Relaxed structures from a DFT study of a neutral Te atom on Si's site in Cl-covered Si(001)-2×1

They can include metastable forms and reference structures, such as a clean host or a free molecule. Learned potentials proposed many of the starting structures, and made any amorphous part.

A slab (Cl16H32Si223Te), relaxed in r2SCAN+rVV10 with the first 64 atoms held:
272
Lattice="15.3748 0 0 0 15.3748 0 0 0 32.5" pbc="T T F"
H 1.133 1.922 6
H 2.711 1.922 6
H 4.977 1.922 6
H 6.554 1.922 6
H 8.82 1.922 6
H 10.398 1.922 6
H 12.664 1.922 6
H 14.242 1.922 6
H 1.133 5.766 6
H 2.711 5.766 6
H 4.977 5.766 6
H 6.554 5.766 6
H 8.82 5.766 6
H 10.398 5.766 6
H 12.664 5.766 6
H 14.242 5.766 6
H 1.133 9.609 6
H 2.711 9.609 6
H 4.977 9.609 6
H 6.554 9.609 6
H 8.82 9.609 6
H 10.398 9.609 6
H 12.664 9.609 6
H 14.242 9.609 6
H 1.133 13.453 6
H 2.711 13.453 6
H 4.977 13.453 6
H 6.554 13.453 6
H 8.82 13.453 6
H 10.398 13.453 6
H 12.664 13.453 6
H 14.242 13.453 6
Si 0 1.922 6.968
Si 3.844 1.922 6.968
Si 7.687 1.922 6.968
Si 11.531 1.922 6.968
Si 0 5.766 6.968
Si 3.844 5.766 6.968
Si 7.687 5.766 6.968
Si 11.531 5.766 6.968
Si 0 9.609 6.968
Si 3.844 9.609 6.968
Si 7.687 9.609 6.968
Si 11.531 9.609 6.968
Si 0 13.453 6.968
Si 3.844 13.453 6.968
Si 7.687 13.453 6.968
Si 11.531 13.453 6.968
Si 0 0 8.327
Si 3.844 0 8.327
Si 7.687 0 8.327
Si 11.531 0 8.327
Si 0 3.844 8.327
Si 3.844 3.844 8.327
Si 7.687 3.844 8.327
Si 11.531 3.844 8.327
Si 0 7.687 8.327
Si 3.844 7.687 8.327
Si 7.687 7.687 8.327
Si 11.531 7.687 8.327
Si 0 11.531 8.327
Si 3.844 11.531 8.327
Si 7.687 11.531 8.327
Si 11.531 11.531 8.327
Si 1.922 0 9.681
Si 5.766 0 9.687
Si 9.609 0 9.681
Si 13.453 0 9.688
Si 1.922 3.844 9.681
Si 5.765 3.844 9.686
Si 9.609 3.844 9.681
Si 13.453 3.844 9.688
Si 1.922 7.687 9.682
Si 5.766 7.687 9.687
Si 9.609 7.687 9.681
Si 13.453 7.687 9.688
Si 1.922 11.531 9.681
Si 5.766 11.531 9.686
Si 9.609 11.531 9.681
Si 13.453 11.531 9.688
Si 1.923 1.922 11.037
Si 5.765 1.922 11.047
Si 9.609 1.922 11.037
Si 13.453 1.922 11.05
Si 1.922 5.766 11.037
Si 5.765 5.766 11.047
Si 9.609 5.766 11.037
Si 13.453 5.765 11.049
Si 1.922 9.609 11.037
Si 5.765 9.609 11.047
Si 9.609 9.609 11.037
Si 13.453 9.609 11.049
Si 1.923 13.453 11.037
Si 5.765 13.452 11.046
Si 9.609 13.453 11.037
Si 13.453 13.453 11.05
Si 0.008 1.921 12.401
Si 3.839 1.923 12.401
Si 7.693 1.922 12.4
Si 11.523 1.922 12.402
Si 0.007 5.765 12.402
Si 3.838 5.766 12.402
Si 7.693 5.765 12.401
Si 11.524 5.766 12.402
Si 0.007 9.609 12.402
Si 3.838 9.609 12.402
Si 7.693 9.609 12.401
Si 11.524 9.61 12.402
Si 0.008 13.453 12.401
Si 3.839 13.453 12.401
Si 7.693 13.452 12.4
Si 11.523 13.453 12.402
Si 0.014 0 13.761
Si 3.837 0 13.759
Si 7.694 0 13.757
Si 11.518 0.001 13.761
Si 0.012 3.843 13.761
Si 3.835 3.844 13.761
Si 7.695 3.843 13.76
Si 11.519 3.844 13.761
Si 0.012 7.687 13.761
Si 3.835 7.688 13.761
Si 7.695 7.687 13.76
Si 11.52 7.688 13.761
Si 0.012 11.531 13.761
Si 3.835 11.531 13.761
Si 7.695 11.531 13.76
Si 11.519 11.531 13.761
Si 1.929 0 15.141
Si 5.767 0 15.1
Si 9.602 0 15.139
Si 13.454 0 15.092
Si 1.925 3.844 15.142
Si 5.766 3.844 15.102
Si 9.605 3.844 15.14
Si 13.453 3.843 15.096
Si 1.925 7.687 15.141
Si 5.766 7.687 15.101
Si 9.606 7.687 15.14
Si 13.453 7.687 15.096
Si 1.925 11.531 15.141
Si 5.766 11.531 15.102
Si 9.605 11.531 15.14
Si 13.453 11.532 15.096
Si 13.454 1.919 16.444
Si 13.456 5.765 16.445
Si 13.456 9.61 16.445
Si 13.454 13.456 16.444
Si 1.93 1.922 16.509
Si 5.766 1.922 16.452
Si 9.601 1.921 16.508
Si 1.926 5.766 16.51
Si 5.764 5.766 16.453
Si 9.603 5.766 16.508
Si 1.926 9.609 16.509
Si 5.764 9.609 16.453
Si 9.603 9.609 16.508
Si 1.929 13.453 16.509
Si 5.766 13.453 16.452
Si 9.601 13.454 16.507
Si 3.881 1.924 17.846
Si 7.651 1.925 17.847
Si 11.558 1.915 17.826
Si 15.348 1.918 17.829
Si 3.876 5.767 17.846
Si 7.652 5.767 17.845
Si 11.561 5.762 17.828
Si 15.346 5.766 17.834
Si 3.876 9.607 17.846
Si 7.653 9.608 17.845
Si 11.561 9.612 17.827
Si 15.346 9.609 17.834
Si 3.881 13.451 17.846
Si 7.652 13.45 17.847
Si 11.558 13.46 17.826
Si 15.348 13.457 17.829
Si 3.888 0 19.203
Si 7.636 0 19.205
Si 11.572 0 19.194
Si 15.333 0 19.192
Si 3.895 3.847 19.208
Si 7.632 3.849 19.21
Si 11.576 3.835 19.179
Si 15.34 3.838 19.184
Si 3.884 7.687 19.209
Si 7.629 7.687 19.21
Si 11.582 7.687 19.18
Si 15.338 7.687 19.194
Si 3.895 11.528 19.208
Si 7.631 11.526 19.21
Si 11.576 11.539 19.179
Si 15.34 11.537 19.184
Si 9.616 7.688 20.443
Si 1.92 0 20.467
Si 9.606 0 20.465
Si 1.925 3.846 20.463
Si 9.613 3.835 20.451
Si 1.92 7.688 20.476
Si 1.924 11.53 20.462
Si 9.613 11.54 20.451
Si 13.452 0 20.637
Si 13.455 3.827 20.616
Si 13.453 7.687 20.631
Si 13.455 11.547 20.616
Si 5.761 0 20.658
Si 5.765 3.865 20.68
Si 5.755 7.688 20.67
Si 5.764 11.509 20.679
Si 1.919 1.924 21.79
Si 9.607 1.923 21.794
Si 1.922 5.759 21.795
Si 9.637 5.767 21.767
Si 1.921 9.617 21.794
Si 9.636 9.608 21.768
Si 1.919 13.451 21.79
Si 9.607 13.451 21.794
Si 13.459 1.92 22.027
Si 13.472 5.743 21.995
Si 13.471 9.631 21.995
Si 13.458 13.454 22.027
Si 5.753 1.926 22.051
Si 5.714 5.794 22.099
Si 5.713 9.582 22.099
Si 5.752 13.448 22.051
Si 7.808 5.718 23.226
Si 11.469 5.723 23.241
Si 7.806 9.656 23.227
Si 11.469 9.651 23.241
Si 0.093 1.926 23.279
Si 3.733 1.927 23.292
Si 7.778 1.917 23.284
Si 11.442 1.916 23.271
Si 0.085 5.767 23.255
Si 0.084 9.608 23.254
Si 0.093 13.449 23.278
Si 3.733 13.446 23.292
Si 7.777 13.457 23.284
Si 11.442 13.458 23.271
Si 3.688 5.803 23.352
Si 3.686 9.572 23.35
Si 11.012 7.687 24.431
Si 0.703 0 24.489
Si 3.12 0 24.495
Si 8.409 -0.001 24.5
Si 10.824 0 24.492
Si 3.109 3.846 24.508
Si 8.417 3.833 24.498
Si 10.832 3.831 24.494
Si 0.693 3.854 24.49
Si 0.673 7.688 24.463
Si 0.692 11.521 24.489
Si 3.108 11.528 24.508
Si 8.416 11.54 24.498
Si 10.832 11.543 24.494
Si 3.123 7.687 24.678
Te 8.426 7.686 24.829
Cl 5.569 7.714 25.116
Cl 15.016 7.691 26.254
Cl 3.825 -0.001 26.43
Cl 7.707 0 26.435
Cl 11.531 0 26.425
Cl 15.367 0 26.421
Cl 3.814 3.828 26.442
Cl 7.702 3.938 26.424
Cl 11.536 3.858 26.426
Cl 15.346 3.853 26.418
Cl 11.635 7.687 26.389
Cl 7.703 11.437 26.425
Cl 3.811 11.541 26.443
Cl 11.535 11.516 26.426
Cl 15.345 11.522 26.417
Cl 2.985 7.667 26.755

A slab (Cl16H32Si223Te), relaxed in r2SCAN+rVV10 with the first 64 atoms held:
272
Lattice="15.3748 0 0 0 15.3748 0 0 0 32.5" pbc="T T F"
H 1.133 1.922 6
H 2.711 1.922 6
H 4.977 1.922 6
H 6.554 1.922 6
H 8.82 1.922 6
H 10.398 1.922 6
H 12.664 1.922 6
H 14.242 1.922 6
H 1.133 5.766 6
H 2.711 5.766 6
H 4.977 5.766 6
H 6.554 5.766 6
H 8.82 5.766 6
H 10.398 5.766 6
H 12.664 5.766 6
H 14.242 5.766 6
H 1.133 9.609 6
H 2.711 9.609 6
H 4.977 9.609 6
H 6.554 9.609 6
H 8.82 9.609 6
H 10.398 9.609 6
H 12.664 9.609 6
H 14.242 9.609 6
H 1.133 13.453 6
H 2.711 13.453 6
H 4.977 13.453 6
H 6.554 13.453 6
H 8.82 13.453 6
H 10.398 13.453 6
H 12.664 13.453 6
H 14.242 13.453 6
Si 0 1.922 6.968
Si 3.844 1.922 6.968
Si 7.687 1.922 6.968
Si 11.531 1.922 6.968
Si 0 5.766 6.968
Si 3.844 5.766 6.968
Si 7.687 5.766 6.968
Si 11.531 5.766 6.968
Si 0 9.609 6.968
Si 3.844 9.609 6.968
Si 7.687 9.609 6.968
Si 11.531 9.609 6.968
Si 0 13.453 6.968
Si 3.844 13.453 6.968
Si 7.687 13.453 6.968
Si 11.531 13.453 6.968
Si 0 0 8.327
Si 3.844 0 8.327
Si 7.687 0 8.327
Si 11.531 0 8.327
Si 0 3.844 8.327
Si 3.844 3.844 8.327
Si 7.687 3.844 8.327
Si 11.531 3.844 8.327
Si 0 7.687 8.327
Si 3.844 7.687 8.327
Si 7.687 7.687 8.327
Si 11.531 7.687 8.327
Si 0 11.531 8.327
Si 3.844 11.531 8.327
Si 7.687 11.531 8.327
Si 11.531 11.531 8.327
Si 1.922 0 9.683
Si 5.766 0 9.687
Si 9.609 0 9.681
Si 13.452 0.001 9.685
Si 1.922 3.844 9.682
Si 5.766 3.844 9.687
Si 9.609 3.844 9.681
Si 13.453 3.844 9.687
Si 1.922 7.688 9.682
Si 5.766 7.687 9.687
Si 9.609 7.687 9.681
Si 13.453 7.688 9.687
Si 1.922 11.531 9.683
Si 5.766 11.531 9.687
Si 9.609 11.531 9.681
Si 13.452 11.53 9.686
Si 1.922 1.922 11.04
Si 5.767 1.922 11.048
Si 9.61 1.922 11.038
Si 13.453 1.922 11.047
Si 1.922 5.766 11.039
Si 5.766 5.766 11.048
Si 9.609 5.766 11.037
Si 13.452 5.766 11.047
Si 1.922 9.609 11.04
Si 5.767 9.609 11.048
Si 9.61 9.609 11.038
Si 13.453 9.609 11.047
Si 1.92 13.453 11.04
Si 5.767 13.453 11.047
Si 9.609 13.453 11.037
Si 13.449 13.453 11.042
Si 0.005 1.922 12.403
Si 3.84 1.922 12.401
Si 7.695 1.922 12.402
Si 11.525 1.922 12.401
Si 0.004 5.765 12.401
Si 3.839 5.766 12.402
Si 7.694 5.765 12.402
Si 11.525 5.766 12.401
Si 0.004 9.609 12.403
Si 3.84 9.609 12.401
Si 7.695 9.609 12.402
Si 11.525 9.609 12.401
Si 3.84 13.453 12.401
Si 7.695 13.453 12.402
Si 11.525 13.453 12.4
Si 15.373 13.453 12.396
Si 3.839 0 13.76
Si 7.7 0 13.761
Si 11.522 0 13.759
Si 0.006 3.845 13.762
Si 3.836 3.844 13.76
Si 7.698 3.844 13.762
Si 11.522 3.844 13.761
Si 0.006 7.686 13.762
Si 3.836 7.688 13.761
Si 7.698 7.687 13.762
Si 11.522 7.688 13.761
Si 0.003 11.534 13.758
Si 3.839 11.531 13.76
Si 7.699 11.531 13.762
Si 11.522 11.532 13.759
Si 0.003 15.372 13.758
Si 5.771 -0.001 15.103
Si 9.613 -0.001 15.14
Si 13.448 0.002 15.103
Si 1.922 3.844 15.135
Si 5.768 3.844 15.101
Si 9.611 3.844 15.141
Si 13.449 3.846 15.105
Si 1.921 7.688 15.135
Si 5.768 7.688 15.101
Si 9.611 7.688 15.141
Si 13.449 7.685 15.104
Si 1.919 11.537 15.126
Si 5.771 11.532 15.103
Si 9.612 11.532 15.141
Si 13.448 11.528 15.103
Si 1.92 15.369 15.126
Si 1.911 1.913 16.487
Si 5.768 1.922 16.453
Si 9.613 1.921 16.508
Si 13.442 1.925 16.457
Si 1.923 5.766 16.502
Si 5.767 5.766 16.452
Si 9.613 5.765 16.509
Si 13.445 5.766 16.461
Si 1.912 9.618 16.488
Si 5.768 9.61 16.453
Si 9.612 9.61 16.508
Si 13.443 9.605 16.458
Si 1.936 13.453 16.5
Si 5.778 13.453 16.457
Si 9.617 13.453 16.51
Si 13.456 13.453 16.45
Si 3.858 1.907 17.814
Si 7.666 1.919 17.841
Si 15.343 1.919 17.829
Si 3.873 5.766 17.837
Si 7.662 5.765 17.838
Si 15.346 5.766 17.834
Si 3.858 9.625 17.815
Si 7.666 9.612 17.841
Si 15.343 9.611 17.83
Si 3.887 13.453 17.842
Si 7.671 13.453 17.849
Si 11.567 13.453 17.843
Si 15.359 13.453 17.821
Si 11.552 1.932 17.856
Si 11.554 5.766 17.858
Si 11.552 9.6 17.857
Si 3.902 0.004 19.198
Si 7.662 0.004 19.209
Si 11.586 0.002 19.203
Si 3.862 3.822 19.168
Si 7.651 3.845 19.193
Si 15.32 3.84 19.188
Si 11.553 3.854 19.232
Si 3.863 7.709 19.169
Si 7.65 7.685 19.194
Si 11.552 7.679 19.233
Si 15.32 7.69 19.189
Si 3.904 11.529 19.198
Si 7.663 11.528 19.209
Si 11.586 11.531 19.203
Si 15.349 11.537 19.182
Si 15.347 15.369 19.182
Si 9.628 0.004 20.481
Si 1.908 3.837 20.453
Si 9.581 3.844 20.52
Si 1.909 7.693 20.454
Si 9.581 7.688 20.521
Si 1.935 11.534 20.457
Si 9.628 11.528 20.482
Si 1.933 15.373 20.457
Si 5.746 3.804 20.581
Si 13.452 3.847 20.65
Si 5.746 7.725 20.584
Si 13.48 11.541 20.629
Si 13.479 15.366 20.629
Si 5.784 0.004 20.652
Si 13.451 7.686 20.65
Si 5.785 11.528 20.652
Si 1.934 1.919 21.783
Si 9.642 1.918 21.827
Si 1.867 5.765 21.77
Si 5.59 5.764 21.82
Si 1.935 9.613 21.784
Si 9.641 9.615 21.828
Si 1.939 13.453 21.788
Si 9.633 13.454 21.802
Si 9.608 5.766 21.878
Si 5.792 1.932 22.048
Si 13.491 1.908 22.017
Si 13.43 5.766 22.046
Si 5.792 9.599 22.049
Si 13.491 9.625 22.017
Si 5.782 13.453 22.039
Si 13.477 13.454 22.031
Si 3.705 5.765 23.216
Si 0.118 1.92 23.28
Si 3.763 1.918 23.266
Si 7.821 1.874 23.309
Si 11.497 1.898 23.279
Si 0.072 5.766 23.295
Si 0.119 9.612 23.28
Si 3.764 9.613 23.268
Si 11.498 9.635 23.278
Si 7.821 9.662 23.311
Si 0.116 13.453 23.277
Si 3.765 13.453 23.279
Si 7.8 13.456 23.276
Si 11.469 13.453 23.282
Si 11.445 5.767 23.355
Te 7.609 5.77 23.653
Si 3.148 0.002 24.49
Si 0.735 3.845 24.494
Si 3.151 3.848 24.458
Si 0.736 7.687 24.494
Si 3.152 7.683 24.457
Si 0.732 11.533 24.493
Si 3.148 11.53 24.491
Si 10.847 11.54 24.497
Si 8.436 11.57 24.498
Si 8.437 15.342 24.498
Si 0.732 15.373 24.493
Si 10.849 15.367 24.496
Si 10.981 3.781 24.555
Si 10.985 7.754 24.555
Si 8.653 3.526 24.708
Si 8.661 8.016 24.71
Cl 3.86 0.012 26.422
Cl 11.547 0.002 26.434
Cl 11.803 3.838 26.438
Cl 3.916 3.876 26.371
Cl 3.916 7.654 26.37
Cl 11.814 7.695 26.435
Cl 0.024 11.533 26.427
Cl 3.86 11.521 26.423
Cl 11.546 11.531 26.434
Cl 7.723 11.577 26.43
Cl 7.724 15.331 26.43
Cl 0.025 15.373 26.427
Cl 0.099 3.834 26.452
Cl 0.103 7.698 26.452
Cl 7.913 3.659 26.614
Cl 7.916 7.865 26.613

A slab (Cl16H32Si223Te), relaxed in r2SCAN+rVV10 with the first 64 atoms held:
272
Lattice="15.3748 0 0 0 15.3748 0 0 0 32.5" pbc="T T F"
H 1.133 1.922 6
H 2.711 1.922 6
H 4.977 1.922 6
H 6.554 1.922 6
H 8.82 1.922 6
H 10.398 1.922 6
H 12.664 1.922 6
H 14.242 1.922 6
H 1.133 5.766 6
H 2.711 5.766 6
H 4.977 5.766 6
H 6.554 5.766 6
H 8.82 5.766 6
H 10.398 5.766 6
H 12.664 5.766 6
H 14.242 5.766 6
H 1.133 9.609 6
H 2.711 9.609 6
H 4.977 9.609 6
H 6.554 9.609 6
H 8.82 9.609 6
H 10.398 9.609 6
H 12.664 9.609 6
H 14.242 9.609 6
H 1.133 13.453 6
H 2.711 13.453 6
H 4.977 13.453 6
H 6.554 13.453 6
H 8.82 13.453 6
H 10.398 13.453 6
H 12.664 13.453 6
H 14.242 13.453 6
Si 0 1.922 6.968
Si 3.844 1.922 6.968
Si 7.687 1.922 6.968
Si 11.531 1.922 6.968
Si 0 5.766 6.968
Si 3.844 5.766 6.968
Si 7.687 5.766 6.968
Si 11.531 5.766 6.968
Si 0 9.609 6.968
Si 3.844 9.609 6.968
Si 7.687 9.609 6.968
Si 11.531 9.609 6.968
Si 0 13.453 6.968
Si 3.844 13.453 6.968
Si 7.687 13.453 6.968
Si 11.531 13.453 6.968
Si 0 0 8.327
Si 3.844 0 8.327
Si 7.687 0 8.327
Si 11.531 0 8.327
Si 0 3.844 8.327
Si 3.844 3.844 8.327
Si 7.687 3.844 8.327
Si 11.531 3.844 8.327
Si 0 7.687 8.327
Si 3.844 7.687 8.327
Si 7.687 7.687 8.327
Si 11.531 7.687 8.327
Si 0 11.531 8.327
Si 3.844 11.531 8.327
Si 7.687 11.531 8.327
Si 11.531 11.531 8.327
Si 1.922 0 9.682
Si 5.766 0 9.687
Si 9.609 0 9.682
Si 13.453 0.002 9.683
Si 1.922 3.843 9.682
Si 5.766 3.844 9.687
Si 9.609 3.843 9.682
Si 13.453 3.843 9.686
Si 1.922 7.688 9.682
Si 5.766 7.687 9.687
Si 9.609 7.688 9.682
Si 13.453 7.688 9.686
Si 1.922 11.531 9.682
Si 5.766 11.531 9.687
Si 9.609 11.531 9.682
Si 13.453 11.53 9.684
Si 1.922 1.921 11.039
Si 5.766 1.922 11.048
Si 9.61 1.922 11.04
Si 13.453 1.922 11.046
Si 1.921 5.766 11.039
Si 5.766 5.765 11.048
Si 9.61 5.765 11.039
Si 13.453 5.765 11.045
Si 1.922 9.609 11.04
Si 5.766 9.609 11.048
Si 9.61 9.609 11.039
Si 13.453 9.61 11.046
Si 1.922 13.453 11.039
Si 5.766 13.453 11.047
Si 9.609 13.453 11.039
Si 13.453 13.453 11.036
Si 0.005 1.921 12.402
Si 3.839 1.921 12.404
Si 7.693 1.922 12.403
Si 11.527 1.921 12.402
Si 0.004 5.766 12.401
Si 3.838 5.765 12.402
Si 7.694 5.766 12.402
Si 11.527 5.765 12.401
Si 0.004 9.61 12.402
Si 3.839 9.609 12.403
Si 7.693 9.61 12.404
Si 11.526 9.61 12.403
Si -0.001 13.454 12.394
Si 3.839 13.452 12.402
Si 7.692 13.453 12.402
Si 11.531 13.453 12.394
Si 7.695 0 13.762
Si 0.007 3.844 13.761
Si 3.835 3.844 13.762
Si 7.697 3.845 13.762
Si 11.525 3.843 13.761
Si 0.006 7.687 13.76
Si 3.834 7.686 13.762
Si 7.697 7.687 13.762
Si 11.524 7.687 13.761
Si 0.003 11.537 13.755
Si 3.837 11.531 13.762
Si 7.696 11.532 13.762
Si 11.528 11.536 13.757
Si 0.003 15.37 13.757
Si 3.836 15.373 13.762
Si 11.527 15.37 13.756
Si 5.766 -0.001 15.107
Si 13.452 0 15.105
Si 1.919 3.843 15.135
Si 5.766 3.844 15.103
Si 9.612 3.842 15.136
Si 13.454 3.844 15.105
Si 1.919 7.689 15.135
Si 5.765 7.687 15.103
Si 9.612 7.688 15.136
Si 13.452 7.686 15.105
Si 1.915 11.54 15.126
Si 5.766 11.531 15.107
Si 9.616 11.539 15.13
Si 13.453 11.53 15.105
Si 1.916 15.367 15.13
Si 9.615 15.367 15.129
Si 1.91 1.913 16.49
Si 5.766 1.924 16.457
Si 9.622 1.912 16.491
Si 13.452 1.924 16.458
Si 1.918 5.766 16.502
Si 5.766 5.765 16.456
Si 9.613 5.764 16.504
Si 13.453 5.765 16.458
Si 1.909 9.621 16.487
Si 5.766 9.606 16.457
Si 9.622 9.618 16.49
Si 13.453 9.606 16.458
Si 1.926 13.452 16.506
Si 5.766 13.452 16.465
Si 9.607 13.453 16.507
Si 13.453 13.452 16.457
Si 3.859 1.909 17.824
Si 7.674 1.905 17.824
Si 11.559 1.923 17.844
Si 15.347 1.921 17.841
Si 3.866 5.768 17.837
Si 7.665 5.763 17.839
Si 11.557 5.766 17.846
Si 15.349 5.764 17.844
Si 3.856 9.627 17.82
Si 7.675 9.621 17.824
Si 11.559 9.607 17.843
Si 15.347 9.607 17.841
Si 15.352 13.45 17.838
Si 11.555 13.454 17.84
Si 3.871 13.455 17.852
Si 7.662 13.45 17.853
Si 3.889 0.007 19.21
Si 7.649 0.003 19.211
Si 11.573 0.001 19.2
Si 3.845 3.83 19.169
Si 7.687 3.825 19.169
Si 11.572 3.845 19.208
Si 15.331 3.843 19.205
Si 3.842 7.707 19.163
Si 7.687 7.702 19.169
Si 11.573 7.685 19.208
Si 15.332 7.685 19.206
Si 3.885 11.527 19.21
Si 7.646 11.522 19.21
Si 11.57 11.532 19.199
Si 15.335 11.529 19.198
Si 15.338 15.371 19.197
Si 1.923 0.001 20.476
Si 9.614 0.002 20.48
Si 5.766 3.57 20.467
Si 1.915 3.841 20.488
Si 9.613 3.844 20.492
Si 1.917 7.687 20.487
Si 9.615 7.685 20.493
Si 5.761 7.973 20.454
Si 1.92 11.528 20.477
Si 9.61 11.527 20.478
Si 13.454 11.535 20.634
Si 13.455 15.367 20.634
Si 13.454 3.842 20.652
Si 13.453 7.686 20.652
Si 5.765 11.532 20.657
Si 5.769 15.373 20.658
Si 1.92 1.919 21.816
Si 9.616 1.92 21.82
Si 1.886 5.765 21.815
Si 9.644 5.763 21.825
Si 1.919 9.609 21.816
Si 9.614 9.609 21.819
Si 1.921 13.451 21.801
Si 9.613 13.451 21.801
Si 13.456 1.906 22.024
Si 13.453 5.764 22.05
Si 13.453 9.621 22.025
Si 5.768 13.453 22.047
Si 13.455 13.451 22.033
Si 5.771 1.884 22.087
Te 5.772 5.769 22.09
Si 5.766 9.647 22.085
Si 0.079 1.906 23.288
Si 3.74 1.912 23.316
Si 7.799 1.916 23.325
Si 11.46 1.902 23.288
Si 0.08 5.764 23.312
Si 11.455 5.763 23.316
Si 0.077 9.625 23.287
Si 3.738 9.612 23.318
Si 7.794 9.612 23.32
Si 11.456 9.622 23.289
Si 11.443 13.45 23.283
Si 0.092 13.452 23.283
Si 3.747 13.45 23.286
Si 7.787 13.451 23.286
Si 3.518 5.763 23.48
Si 8.022 5.758 23.503
Si 0.661 3.819 24.526
Si 10.887 3.815 24.53
Si 0.657 7.709 24.525
Si 10.878 7.709 24.529
Si 0.704 11.54 24.505
Si 3.118 11.544 24.51
Si 8.415 11.545 24.511
Si 10.829 11.538 24.506
Si 0.705 15.364 24.506
Si 3.119 15.356 24.511
Si 8.418 15.356 24.512
Si 10.832 15.362 24.506
Si 3.066 3.773 24.595
Si 8.484 3.771 24.611
Si 3.062 7.75 24.596
Si 8.474 7.754 24.604
Cl 11.627 3.833 26.45
Cl 15.305 7.693 26.45
Cl 3.824 11.549 26.445
Cl 11.536 11.531 26.44
Cl 15.369 11.532 26.438
Cl 7.707 11.55 26.445
Cl 7.713 15.349 26.447
Cl 3.828 15.355 26.444
Cl 11.542 15.369 26.439
Cl 15.373 15.372 26.44
Cl 3.776 3.784 26.523
Cl 7.781 3.769 26.541
Cl 15.312 3.836 26.452
Cl 3.769 7.746 26.525
Cl 11.612 7.694 26.451
Cl 7.771 7.754 26.534
